Relaxed structures: Fd-3m LaNi2(100) on I-42m Cu2ZnGeS4(001)

1 cell of LaNi2(100) on 1 of Cu2ZnGeS4(001), with [01-1] along [100]; the film is strained by +2.3% and +2.3% in the plane and −3.5% along its normal. The learned potential PET-MAD placed the film on the substrate, for up to three pairs of terminations. DFT then relaxed up to 6 Å on each side of the interface, with the rest of the substrate held and the rest of the film rigid, and the same atoms of each slab alone.

The interface (10 Cu, 5 Ge, 7 La, 14 Ni, 20 S and 5 Zn atoms), relaxed in r2SCAN+rVV10:
61
Lattice="5.2623 0 0 0 5.2623 0 0 0 51.2" pbc="T T F"
Cu 2.623 0.004 6.804
S 1.218 1.538 7.062
S 4.032 3.737 7.061
Zn 5.259 0.003 8.394
Ge 2.628 2.635 8.439
S 3.899 1.348 9.792
S 1.359 3.926 9.792
Cu 2.632 0.003 11.095
Cu 0.004 2.632 11.069
S 1.276 1.276 12.389
S 3.986 3.986 12.389
Ge 0 0 13.734
Zn 2.631 2.631 13.734
S 3.986 1.276 15.08
S 1.276 3.986 15.08
Cu 2.631 0 16.379
Cu 0 2.631 16.379
S 1.355 1.355 17.679
S 3.907 3.907 17.679
Zn 0 0 19.024
Ge 2.631 2.631 19.024
S 3.907 1.355 20.37
S 1.355 3.907 20.37
Cu 2.631 0 21.669
Cu 0 2.631 21.669
S 1.276 1.276 22.969
S 3.986 3.986 22.969
Ge 0 0 24.314
Zn 2.631 2.631 24.314
S 3.986 1.276 25.66
S 1.276 3.986 25.66
Cu 0.011 2.605 26.955
Cu 2.696 5.206 26.974
S 1.354 1.293 28.244
S 3.983 3.899 28.315
Ge 2.184 3.003 29.499
Zn 5.068 0.264 29.616
S 3.562 1.543 30.943
S 0.492 4.946 31.922
La 3.066 3.988 32.27
Cu 5.238 1.81 32.639
Ni 1.459 2.446 34.517
Ni 3.981 2.49 34.555
La 0.252 5.036 34.841
Ni 2.742 1.072 36.091
Ni 2.727 3.892 36.063
La 0.084 2.449 36.915
Ni 1.379 5.094 37.802
Ni 4.065 5.091 37.784
La 2.712 2.471 38.656
Ni 0.08 1.155 39.529
Ni 0.084 3.789 39.535
La 2.716 5.1 40.43
Ni 1.349 2.469 41.291
Ni 4.075 2.47 41.292
La 0.084 5.103 42.148
Ni 2.716 1.25 42.961
Ni 2.715 3.683 42.964
La 0.09 2.472 44.337
Ni 1.394 5.096 44.414
Ni 4.034 5.097 44.413

The strained slab of Fd-3m LaNi2(100) alone (7 La and 14 Ni atoms), relaxed in r2SCAN+rVV10:
21
Lattice="5.2623 0 0 0 5.2623 0 0 0 25.6" pbc="T T F"
La 2.725 0.777 7.159
Ni 1.422 2.535 8.362
Ni 4.029 2.534 8.361
La 0.094 5.023 9.077
Ni 2.726 1.106 10.025
Ni 2.727 3.894 9.953
La 0.095 2.374 10.927
Ni 1.407 5.075 11.764
Ni 4.047 5.075 11.764
La 2.726 2.483 12.64
Ni 0.094 1.167 13.514
Ni 0.098 3.801 13.52
La 2.73 5.111 14.415
Ni 1.363 2.481 15.276
Ni 4.089 2.482 15.277
La 0.098 5.115 16.133
Ni 2.73 1.261 16.946
Ni 2.729 3.695 16.948
La 0.104 2.484 18.322
Ni 1.408 5.107 18.398
Ni 4.048 5.109 18.398

The interface (10 Cu, 5 Ge, 7 La, 14 Ni, 20 S and 5 Zn atoms), relaxed in r2SCAN+rVV10:
61
Lattice="5.2623 0 0 0 5.2623 0 0 0 51.84" pbc="T T F"
Cu 2.623 0.004 6.679
S 1.218 1.538 6.937
S 4.032 3.737 6.936
Zn 5.259 0.003 8.27
Ge 2.628 2.635 8.314
S 3.899 1.348 9.668
S 1.359 3.926 9.667
Cu 0.004 2.632 10.944
Cu 2.632 0.003 10.971
S 1.276 1.276 12.264
S 3.986 3.986 12.264
Ge 0 0 13.61
Zn 2.631 2.631 13.61
S 3.986 1.276 14.955
S 1.276 3.986 14.955
Cu 2.631 0 16.255
Cu 0 2.631 16.255
S 1.355 1.355 17.554
S 3.907 3.907 17.554
Zn 0 0 18.9
Ge 2.631 2.631 18.9
S 3.907 1.355 20.245
S 1.355 3.907 20.245
Cu 2.631 0 21.545
Cu 0 2.631 21.545
S 1.276 1.276 22.845
S 3.986 3.986 22.845
Ge 0 0 24.19
Zn 2.631 2.631 24.19
S 3.986 1.276 25.536
S 1.276 3.986 25.536
Cu 5.251 2.624 26.824
Cu 2.727 5.183 26.845
S 1.35 1.279 28.052
S 3.991 3.896 28.22
Ge 2.144 2.956 29.362
Zn 5.168 0.228 29.479
S 3.574 1.543 30.733
S 0.739 5.077 31.849
La 3.389 4.046 31.99
Cu 2.101 1.495 32.582
Ni 0.655 3.332 33.133
Ni 2.129 2.685 34.721
Ni 4.407 2.757 34.764
La 0.533 0.273 34.853
Ni 3.203 1.341 36.336
Ni 3.169 4.171 36.325
La 0.555 2.854 37.117
Ni 1.838 0.16 37.982
Ni 4.557 0.16 37.987
La 3.194 2.772 38.889
Ni 0.565 1.412 39.763
Ni 0.565 4.13 39.759
La 3.201 0.14 40.625
Ni 1.768 2.775 41.425
Ni 4.622 2.775 41.424
Ni 3.193 1.536 42.921
Ni 3.2 4.008 42.938
La 0.577 0.127 43.012
Ni 3.282 0.154 44.81
La 3.249 2.728 45.256

The strained slab of Fd-3m LaNi2(100) alone (7 La and 14 Ni atoms), relaxed in r2SCAN+rVV10:
21
Lattice="5.2623 0 0 0 5.2623 0 0 0 25.92" pbc="T T F"
La 3.162 2.769 6.48
Ni 0.582 2.773 7.008
La 0.561 0.141 8.766
Ni 1.976 2.773 8.875
Ni 4.433 2.773 8.858
Ni 3.208 1.335 10.374
Ni 3.208 4.213 10.374
La 0.57 2.769 11.227
Ni 1.833 0.144 12.043
Ni 4.58 0.144 12.043
La 3.203 2.778 12.963
Ni 0.573 1.419 13.836
Ni 0.574 4.136 13.832
La 3.21 0.146 14.699
Ni 1.776 2.782 15.498
Ni 4.63 2.782 15.497
Ni 3.202 1.543 16.994
Ni 3.208 4.014 17.011
La 0.586 0.134 17.086
Ni 3.29 0.161 18.884
La 3.258 2.734 19.33

The interface (10 Cu, 5 Ge, 7 La, 14 Ni, 20 S and 5 Zn atoms), relaxed in r2SCAN+rVV10:
61
Lattice="5.2623 0 0 0 5.2623 0 0 0 51.2" pbc="T T F"
Cu 2.623 0.004 6.741
S 1.218 1.538 6.999
S 4.032 3.737 6.998
Zn 5.259 0.003 8.332
Ge 2.628 2.635 8.376
S 3.899 1.348 9.729
S 1.359 3.926 9.729
Cu 2.632 0.003 11.033
Cu 0.004 2.632 11.006
S 1.276 1.276 12.326
S 3.986 3.986 12.326
Ge 0 0 13.672
Zn 2.631 2.631 13.672
S 3.986 1.276 15.017
S 1.276 3.986 15.017
Cu 2.631 0 16.317
Cu 0 2.631 16.317
S 1.355 1.355 17.616
S 3.907 3.907 17.616
Zn 0 0 18.962
Ge 2.631 2.631 18.962
S 3.907 1.355 20.307
S 1.355 3.907 20.307
Cu 2.631 0 21.607
Cu 0 2.631 21.607
S 1.276 1.276 22.906
S 3.986 3.986 22.906
Ge 0 0 24.252
Zn 2.631 2.631 24.252
S 3.986 1.276 25.597
S 1.276 3.986 25.597
Cu 0.062 2.56 26.848
Cu 2.643 5.255 26.949
S 3.985 3.84 28.14
S 1.356 1.38 28.248
Zn 4.962 0.242 29.37
Ge 2.411 2.999 29.598
S 3.448 1.249 30.824
Cu 2.026 4.835 31.142
S 0.043 3.974 31.8
La 5.163 1.441 33.175
Ni 3.77 4.147 33.314
Ni 1.444 4.099 33.442
Ni 2.635 0.26 34.97
Ni 2.648 2.704 34.967
La 5.231 4.102 35.718
Ni 1.276 1.476 36.632
Ni 3.999 1.473 36.626
La 2.611 4.104 37.485
Ni 5.253 0.162 38.405
Ni 5.25 2.79 38.4
La 2.62 1.474 39.279
Ni 1.289 4.107 40.148
Ni 3.941 4.107 40.151
La 5.252 1.48 41.012
Ni 2.615 0.087 41.918
Ni 2.616 2.868 41.917
La 5.247 4.106 42.776
Ni 1.347 1.477 43.513
Ni 3.88 1.478 43.509
La 2.62 4.112 44.564

The strained slab of Fd-3m LaNi2(100) alone (7 La and 14 Ni atoms), relaxed in r2SCAN+rVV10:
21
Lattice="5.2623 0 0 0 5.2623 0 0 0 25.6" pbc="T T F"
Ni 1.33 4.101 7.243
Ni 3.92 4.101 7.242
La 5.247 1.476 7.251
Ni 2.626 0.267 8.681
Ni 2.626 2.671 8.681
La 5.261 4.107 9.496
Ni 1.288 1.47 10.385
Ni 3.966 1.47 10.385
La 2.63 4.097 11.249
Ni 5.261 0.155 12.162
Ni 5.258 2.783 12.156
La 2.628 1.466 13.036
Ni 1.297 4.1 13.904
Ni 3.949 4.1 13.908
La 5.26 1.472 14.769
Ni 2.623 0.08 15.674
Ni 2.624 2.861 15.674
La 5.255 4.099 16.533
Ni 1.355 1.47 17.27
Ni 3.888 1.471 17.266
La 2.628 4.104 18.321
